Relaxed point defects in PtSiS (Pbca)

Each is one defect in a periodic cell, named by the atoms that it adds and removes. Nearby atoms may have rearranged, and its site needn't be the most stable one. Unless it was free, the lattice is the bulk crystal's, which may come from another functional.

Si in place of one S atom (Pt32S31Si33, charge +4), loosely relaxed in r2SCAN+rVV10:
96
Lattice="0 11.6229 0 0 0 -11.7484 -11.5762 5.8114 0" pbc="T T T"
Si -7.855 9.607 -11.118
Si -0.652 1.105 -10.951
Si -2.331 3.957 -10.963
Si -8.027 4.076 -10.956
Si -0.701 6.856 -11.004
Si -2.26 9.794 -10.953
Si -6.403 6.87 -10.934
Si -6.436 12.707 -10.944
Pt -2.825 1.762 -10.299
Pt -5.856 4.657 -10.3
Pt -0.078 4.655 -10.307
Pt -8.614 7.589 -10.322
Pt -2.827 7.577 -10.314
Pt -5.889 10.482 -10.298
Pt -0.092 10.514 -10.314
Pt -8.609 13.39 -10.321
S -3.549 5.248 -9.682
S -9.343 5.256 -9.677
S -10.904 8.163 -9.689
S -5.123 8.157 -9.672
S -3.576 11.059 -9.695
S -10.948 13.96 -9.742
S -5.128 13.958 -9.677
Si -10.069 11.778 -8.932
S -2.24 2.333 -7.925
S -6.437 5.248 -7.923
S -0.664 5.187 -7.903
S -2.231 8.144 -7.919
S -8.032 8.174 -7.869
S -0.666 11.048 -7.943
S -6.459 11.061 -7.929
S -8.003 13.998 -7.938
Pt -11.488 13.36 -7.356
Pt -8.748 4.67 -7.3
Pt -2.996 4.661 -7.298
Pt -11.514 7.544 -7.3
Pt -5.719 7.58 -7.302
Pt -8.751 10.451 -7.343
Pt -2.972 10.484 -7.315
Pt -5.72 13.391 -7.304
Si -5.163 3.973 -6.657
Si -9.344 6.863 -6.651
Si -3.552 6.874 -6.67
Si -10.926 9.715 -6.652
Si -5.136 9.783 -6.686
Si -3.544 12.69 -6.672
Si -10.932 15.614 -6.684
Si -9.275 12.75 -6.649
Si -0.658 1.835 -5.052
Si -2.258 4.747 -5.052
Si -6.429 7.641 -5.05
Si -0.654 7.659 -5.065
Si -2.253 10.567 -5.072
Si -8.027 4.751 -5.049
Si -8.002 10.596 -4.984
Si -6.414 13.483 -5.046
Pt -5.853 4.065 -4.417
Pt -0.073 4.053 -4.427
Pt -8.613 6.953 -4.419
Pt -2.824 6.962 -4.44
Pt -5.849 9.87 -4.438
Pt -0.073 9.863 -4.446
Pt -8.616 12.787 -4.427
Pt -2.828 12.771 -4.431
S -3.552 3.472 -3.802
S -10.927 6.378 -3.805
S -5.125 6.387 -3.797
S -9.333 9.284 -3.837
S -3.553 9.286 -3.825
S -10.928 12.201 -3.818
S -5.131 12.198 -3.799
S -9.34 15.096 -3.799
S -6.447 3.471 -2.051
S -0.653 3.475 -2.061
S -2.242 6.391 -2.074
S -6.432 9.282 -2.053
S -0.667 9.285 -2.073
S -8.021 12.203 -2.081
S -2.239 12.199 -2.064
S -8.026 6.374 -2.048
Pt -8.75 9.873 -1.458
Pt -11.512 12.774 -1.458
Pt -2.963 4.062 -1.447
Pt -11.518 6.959 -1.438
Pt -5.709 6.954 -1.428
Pt -2.965 9.87 -1.446
Pt -5.718 12.772 -1.434
Pt -8.75 15.676 -1.423
Si -3.538 1.84 -0.81
Si -5.138 4.744 -0.811
Si -9.346 7.643 -0.837
Si -3.537 7.661 -0.817
Si -10.931 10.572 -0.812
Si -5.121 10.573 -0.813
Si -9.336 13.444 -0.822
Si -10.945 16.367 -0.815

Si in place of one S atom (Pt32S31Si33, charge -2), relaxed in r2SCAN+rVV10:
96
Lattice="0 11.6229 0 0 0 -11.7484 -11.5762 5.8114 0" pbc="T T T"
Si -0.661 1.078 -10.926
Si -2.269 3.953 -10.927
Si -6.445 6.885 -10.942
Si -0.62 6.859 -10.917
Si -8.048 9.795 -10.923
Si -2.247 9.776 -10.925
Si -6.489 12.645 -10.917
Si -8.058 15.611 -10.927
Pt -2.856 1.74 -10.308
Pt -5.881 4.688 -10.313
Pt -0.076 4.675 -10.285
Pt -8.606 7.552 -10.319
Pt -2.815 7.561 -10.306
Pt -5.834 10.455 -10.32
Pt -0.08 10.486 -10.302
Pt -8.632 13.373 -10.28
S -3.572 5.224 -9.677
S -9.36 5.252 -9.665
S -5.132 8.133 -9.684
S -10.927 8.177 -9.695
S -3.535 11.026 -9.66
S -5.162 13.94 -9.694
S -10.917 13.979 -9.676
Si -9.387 11.124 -9.632
S -2.255 2.339 -7.927
S -6.461 5.244 -7.931
S -0.683 5.245 -7.935
S -8.04 8.164 -7.944
S -2.251 8.151 -7.922
S -6.463 11.038 -7.941
S -0.661 11.054 -7.921
S -8.039 13.979 -7.926
Pt -8.769 4.679 -7.299
Pt -2.984 4.672 -7.302
Pt -11.511 7.587 -7.31
Pt -5.73 7.58 -7.301
Pt -8.774 10.485 -7.331
Pt -2.975 10.479 -7.293
Pt -11.518 13.392 -7.3
Pt -5.731 13.38 -7.308
Si -5.162 3.972 -6.685
Si -9.331 6.899 -6.682
Si -3.552 6.882 -6.675
Si -10.924 9.803 -6.702
Si -5.162 9.796 -6.667
Si -9.334 12.672 -6.706
Si -3.552 12.692 -6.677
Si -10.938 15.599 -6.675
Si -0.646 1.864 -5.065
Si -8.05 4.761 -5.06
Si -2.251 4.76 -5.067
Si -6.438 7.676 -5.056
Si -0.643 7.667 -5.056
Si -8.036 10.54 -5.07
Si -2.252 10.572 -5.054
Si -6.447 13.466 -5.065
Pt -5.872 4.06 -4.439
Pt -0.077 4.072 -4.44
Pt -8.613 6.977 -4.437
Pt -2.822 6.971 -4.435
Pt -5.857 9.878 -4.412
Pt -0.076 9.884 -4.432
Pt -8.613 12.768 -4.446
Pt -2.825 12.785 -4.437
S -3.556 3.49 -3.823
S -10.929 6.409 -3.808
S -5.139 6.399 -3.812
S -9.348 9.304 -3.8
S -3.538 9.3 -3.802
S -10.923 12.21 -3.807
S -5.138 12.213 -3.807
S -9.348 15.112 -3.816
S -8.029 6.41 -2.066
S -2.241 6.4 -2.054
S -6.44 9.301 -2.057
S -8.041 12.218 -2.053
S -6.461 3.49 -2.049
S -0.65 3.509 -2.029
S -0.659 9.308 -2.046
S -2.25 12.224 -2.049
Pt -2.989 4.063 -1.426
Pt -11.508 6.983 -1.42
Pt -5.713 6.974 -1.43
Pt -8.747 9.872 -1.444
Pt -2.966 9.88 -1.422
Pt -11.494 12.781 -1.417
Pt -5.735 12.775 -1.417
Pt -8.777 15.695 -1.43
Si -3.562 1.856 -0.794
Si -5.159 4.758 -0.798
Si -9.321 7.676 -0.8
Si -3.533 7.662 -0.797
Si -5.148 10.567 -0.795
Si -9.325 13.475 -0.766
Si -10.937 16.395 -0.793
Si -10.892 10.585 -0.74

Si in place of one S atom (Pt32S31Si33, charge +3, atomic moments summing to 0.7 μB), relaxed in r2SCAN+rVV10:
96
Lattice="0 11.6229 0 0 0 -11.7484 -11.5762 5.8114 0" pbc="T T T"
Si -2.317 3.964 -10.967
Si -7.958 9.721 -10.951
Si -0.651 1.1 -10.927
Si -8.015 4.128 -10.948
Si -6.419 6.893 -10.929
Si -0.665 6.912 -10.937
Si -2.248 9.794 -10.944
Si -6.453 12.687 -10.93
Pt -2.832 1.762 -10.295
Pt -5.85 4.673 -10.295
Pt -8.62 7.549 -10.307
Pt -2.833 7.584 -10.302
Pt -5.833 10.475 -10.304
Pt -0.08 10.499 -10.302
Pt -8.645 13.385 -10.305
Pt -0.089 4.712 -10.248
S -3.547 5.25 -9.688
S -9.351 5.254 -9.66
S -10.909 8.167 -9.67
S -5.128 8.157 -9.671
S -3.544 11.062 -9.687
Si -9.379 11.154 -9.71
S -10.93 13.981 -9.685
S -5.137 13.957 -9.681
S -2.249 2.347 -7.921
S -6.442 5.249 -7.919
S -0.67 5.259 -7.922
S -8.036 8.163 -7.866
S -2.251 8.162 -7.924
S -6.459 11.059 -7.937
S -0.664 11.057 -7.924
S -8.034 13.989 -7.944
Pt -8.762 4.67 -7.288
Pt -2.977 4.67 -7.297
Pt -11.524 7.567 -7.298
Pt -5.725 7.576 -7.298
Pt -8.766 10.444 -7.349
Pt -2.974 10.489 -7.31
Pt -11.527 13.397 -7.307
Pt -5.735 13.393 -7.316
Si -5.154 3.976 -6.667
Si -9.356 6.871 -6.65
Si -3.55 6.884 -6.673
Si -10.955 9.776 -6.688
Si -5.144 9.785 -6.684
Si -9.352 12.686 -6.722
Si -3.556 12.697 -6.677
Si -10.947 15.604 -6.663
Si -0.662 1.848 -5.053
Si -2.255 4.758 -5.058
Si -0.661 7.664 -5.06
Si -2.254 10.57 -5.065
Si -6.442 13.486 -5.067
Si -8.038 4.753 -5.044
Si -6.434 7.642 -5.046
Si -8.003 10.607 -4.983
Pt -8.638 12.791 -4.462
Pt -5.864 4.063 -4.422
Pt -0.076 4.066 -4.432
Pt -8.62 6.96 -4.41
Pt -2.833 6.969 -4.433
Pt -5.853 9.872 -4.43
Pt -0.08 9.873 -4.419
Pt -2.837 12.778 -4.432
S -3.556 3.479 -3.812
S -10.935 6.393 -3.795
S -5.136 6.387 -3.795
S -9.333 9.291 -3.847
S -3.559 9.291 -3.817
S -10.94 12.207 -3.808
S -5.149 12.207 -3.806
S -9.346 15.091 -3.794
S -2.252 6.394 -2.06
S -0.665 9.29 -2.053
S -8.035 12.204 -2.067
S -2.245 12.205 -2.057
S -6.451 3.474 -2.043
S -0.656 3.483 -2.043
S -8.039 6.376 -2.036
S -6.449 9.288 -2.048
Pt -2.972 4.063 -1.448
Pt -11.518 6.967 -1.423
Pt -5.72 6.959 -1.426
Pt -8.751 9.882 -1.425
Pt -2.963 9.872 -1.441
Pt -11.526 12.776 -1.431
Pt -5.731 12.768 -1.431
Pt -8.749 15.676 -1.404
Si -3.552 1.837 -0.805
Si -5.14 4.751 -0.809
Si -9.344 7.66 -0.805
Si -3.543 7.661 -0.805
Si -10.945 10.57 -0.772
Si -5.132 10.561 -0.81
Si -9.357 13.421 -0.802
Si -10.946 16.373 -0.799

S in place of one Si atom (Pt32S33Si31, charge +2), loosely relaxed in r2SCAN+rVV10:
96
Lattice="0 11.6229 0 0 0 -11.7484 -11.5762 5.8114 0" pbc="T T T"
Si -0.652 1.036 -10.968
Si -2.235 3.967 -10.967
Si -0.661 6.871 -10.951
Si -2.268 9.775 -10.955
Si -6.464 12.675 -10.974
S -6.442 6.87 -10.923
Si -8.075 9.818 -10.949
Si -8.076 15.549 -10.949
Pt -2.821 1.769 -10.329
Pt -5.855 4.66 -10.339
Pt -0.072 4.661 -10.33
Pt -8.632 7.56 -10.32
Pt -2.86 7.555 -10.32
Pt -5.879 10.465 -10.318
Pt -0.089 10.458 -10.324
Pt -8.629 13.355 -10.316
S -5.163 14.034 -9.762
S -9.34 5.205 -9.684
S -3.536 5.218 -9.693
S -10.863 8.13 -9.737
S -5.169 8.126 -9.694
S -9.357 11.045 -9.677
S -3.57 11.044 -9.698
S -10.938 13.946 -9.697
S -2.236 2.33 -7.952
S -6.453 5.227 -7.919
S -0.661 5.217 -7.946
S -8.036 8.143 -7.914
S -2.262 8.132 -7.943
S -6.453 11.048 -7.94
S -0.665 11.034 -7.946
S -8.042 13.951 -7.934
Pt -8.764 4.647 -7.304
Pt -2.97 4.651 -7.311
Pt -5.726 7.545 -7.301
Pt -11.5 7.55 -7.323
Pt -8.765 10.469 -7.307
Pt -2.98 10.467 -7.321
Pt -11.521 13.364 -7.323
Pt -5.728 13.392 -7.323
Si -5.144 3.966 -6.672
Si -9.335 6.855 -6.677
Si -3.543 6.855 -6.674
Si -10.939 9.765 -6.688
Si -5.155 9.78 -6.684
Si -9.346 12.677 -6.686
Si -3.546 12.683 -6.703
Si -10.946 15.576 -6.691
Si -0.656 1.843 -5.084
Si -8.049 4.74 -5.061
Si -2.251 4.744 -5.071
Si -0.654 7.646 -5.08
Si -8.048 10.56 -5.068
Si -2.256 10.554 -5.083
Si -6.445 13.461 -5.079
Si -6.457 7.67 -5.043
Pt -2.828 12.764 -4.462
Pt -5.87 4.047 -4.424
Pt -0.079 4.05 -4.447
Pt -8.622 6.951 -4.433
Pt -2.83 6.953 -4.428
Pt -5.868 9.869 -4.44
Pt -0.087 9.856 -4.447
Pt -8.621 12.771 -4.448
S -3.554 3.465 -3.83
S -10.935 6.376 -3.835
S -9.349 9.283 -3.82
S -3.56 9.287 -3.827
S -10.931 12.191 -3.821
S -5.141 12.196 -3.83
S -9.355 15.092 -3.814
S -5.149 6.399 -3.723
S -6.469 3.441 -2.077
S -0.661 3.46 -2.074
S -8.053 6.371 -2.051
S -2.234 6.367 -2.08
S -6.458 9.272 -2.056
S -0.671 9.272 -2.072
S -8.042 12.184 -2.071
S -2.247 12.177 -2.084
Pt -2.956 4.027 -1.464
Pt -11.524 6.941 -1.457
Pt -2.974 9.854 -1.454
Pt -5.725 12.749 -1.451
Pt -5.717 6.904 -1.438
Pt -8.766 9.859 -1.443
Pt -11.517 12.761 -1.444
Pt -8.768 15.659 -1.442
Si -5.12 4.661 -0.863
Si -3.538 1.814 -0.83
Si -3.504 7.642 -0.838
Si -9.37 7.655 -0.841
Si -5.149 10.544 -0.82
Si -10.942 10.554 -0.824
Si -9.344 13.446 -0.816
Si -10.949 16.351 -0.821

S in place of one Si atom (Pt32S33Si31, charge -2), relaxed in r2SCAN+rVV10:
96
Lattice="0 11.6229 0 0 0 -11.7484 -11.5762 5.8114 0" pbc="T T T"
S -6.728 6.569 -11.111
Si -0.669 6.863 -10.953
Si -8.033 15.582 -10.965
Si -0.66 1.053 -10.947
Si -2.264 3.969 -10.949
Si -8.04 9.746 -10.941
Si -2.271 9.775 -10.939
Si -6.453 12.662 -10.947
Pt -2.829 1.748 -10.328
Pt -5.839 4.517 -10.317
Pt -0.084 4.656 -10.329
Pt -8.711 7.587 -10.309
Pt -2.835 7.571 -10.317
Pt -5.874 10.464 -10.31
Pt -0.085 10.46 -10.325
Pt -8.626 13.369 -10.325
S -9.349 5.194 -9.685
S -3.552 5.241 -9.697
S -10.98 8.145 -9.675
S -9.34 11.028 -9.692
S -3.544 11.078 -9.694
S -10.933 13.938 -9.702
S -5.149 13.914 -9.677
S -4.994 8.307 -9.532
S -6.448 5.217 -7.956
S -8.019 8.128 -7.957
S -2.253 2.325 -7.935
S -0.659 5.225 -7.943
S -2.216 8.146 -7.921
S -6.454 11.034 -7.937
S -0.66 11.032 -7.946
S -8.034 13.939 -7.943
Pt -8.764 4.649 -7.318
Pt -2.975 4.657 -7.318
Pt -11.52 7.558 -7.32
Pt -5.714 7.558 -7.301
Pt -8.759 10.451 -7.316
Pt -2.97 10.472 -7.311
Pt -11.503 13.363 -7.307
Pt -5.719 13.36 -7.312
Si -5.161 3.964 -6.696
Si -9.329 6.876 -6.703
Si -3.542 6.872 -6.69
Si -10.938 9.766 -6.695
Si -5.145 9.759 -6.702
Si -9.328 12.665 -6.697
Si -3.548 12.677 -6.688
Si -10.936 15.579 -6.689
Si -0.654 1.838 -5.078
Si -8.048 4.746 -5.079
Si -2.257 4.745 -5.078
Si -6.449 7.626 -5.075
Si -0.65 7.651 -5.073
Si -8.037 10.544 -5.08
Si -2.259 10.556 -5.072
Si -6.437 13.453 -5.077
Pt -5.874 4.042 -4.453
Pt -0.079 4.052 -4.451
Pt -8.636 6.954 -4.455
Pt -8.61 12.757 -4.453
Pt -2.822 6.955 -4.447
Pt -5.869 9.85 -4.448
Pt -0.082 9.864 -4.446
Pt -2.83 12.769 -4.449
S -3.558 3.475 -3.831
S -10.941 6.389 -3.822
S -5.134 6.381 -3.814
S -9.345 9.284 -3.832
S -3.557 9.284 -3.822
S -10.926 12.193 -3.823
S -5.141 12.192 -3.817
S -9.349 15.093 -3.833
S -6.455 3.476 -2.075
S -0.645 3.48 -2.067
S -8.082 6.392 -2.128
S -2.247 6.397 -2.057
S -6.44 9.269 -2.062
S -0.669 9.29 -2.063
S -8.028 12.204 -2.072
S -2.255 12.203 -2.07
Pt -2.962 4.048 -1.459
Pt -5.703 6.946 -1.487
Pt -8.769 15.677 -1.452
Pt -11.518 6.96 -1.443
Pt -8.76 9.868 -1.444
Pt -2.982 9.863 -1.434
Pt -11.504 12.769 -1.442
Pt -5.718 12.77 -1.437
Si -3.545 1.847 -0.815
Si -5.124 4.727 -0.82
Si -9.344 7.662 -0.822
Si -3.579 7.65 -0.794
Si -5.159 10.547 -0.797
Si -10.927 10.563 -0.814
Si -9.328 13.465 -0.817
Si -10.94 16.372 -0.815
